Relaxed point defects in HgAl2S4 (Fd-3m)

Each is one defect in a periodic cell, named by the atoms that it adds and removes. Nearby atoms may have rearranged, and its site needn't be the most stable one. Unless it was free, the lattice is the bulk crystal's, which may come from another functional.

One interstitial H atom (Al16HHg8S32, charge +1), loosely relaxed in r2SCAN:
57
Lattice="0 0 10.3184 0 -10.3184 0 10.3184 0 0" pbc="T T T"
Al 5.226 0 0.001
S 7.613 -10.149 0.167
S 5.343 -7.888 0.192
S 2.408 -4.989 0.178
S 0.173 -2.705 0.152
Hg 1.145 -9.284 1.023
Hg 6.45 -3.908 1.278
S 5.344 -10.129 2.432
S 7.802 -7.901 2.417
S 0.135 -4.955 2.423
S 2.453 -2.705 2.428
Al 5.532 -7.734 2.593
Al 2.554 -5.094 2.586
Al 0 -2.563 2.587
Al 7.764 -0.035 2.579
S 4.975 -5.397 2.71
S 7.876 -2.438 2.734
S 2.346 -7.552 2.76
S 10.169 -0.166 2.758
H 1.011 -7.418 2.989
Hg 3.869 -1.24 3.906
Hg 9.061 -6.324 3.994
S 4.987 -7.608 4.934
S 2.735 -5.324 4.997
S 10.16 -2.421 5.017
S 7.913 -0.158 4.993
Al 2.577 -7.729 5.244
Al 5.133 -5.162 5.153
Al 7.733 -2.566 5.158
Al 0 -0.01 5.208
S 2.414 -10.133 5.326
S 7.54 -4.979 5.335
S 5.311 -2.739 5.296
S 0.144 -7.89 5.36
Hg 6.461 -9.048 6.418
Hg 1.308 -3.876 6.44
S 0.174 -10.161 7.609
S 2.455 -7.888 7.623
S 5.311 -5.018 7.577
S 7.583 -2.736 7.578
Al 7.731 -5.156 7.749
Al 5.163 -2.584 7.733
Al 2.604 -0.007 7.727
Al -0.001 -7.726 7.755
S 7.877 -7.58 7.879
S 10.157 -5.297 7.893
S 2.744 -2.43 7.886
S 5.023 -0.149 7.894
Hg 9.004 -1.291 9.022
Hg 3.878 -6.406 9.086
S 2.818 -0.191 10.129
S 10.165 -7.555 10.15
S 7.908 -5.321 10.158
S 5.023 -2.426 10.17
Al 7.761 -7.736 10.282
Al 10.313 -5.105 10.304
Al 2.603 -2.593 10.31
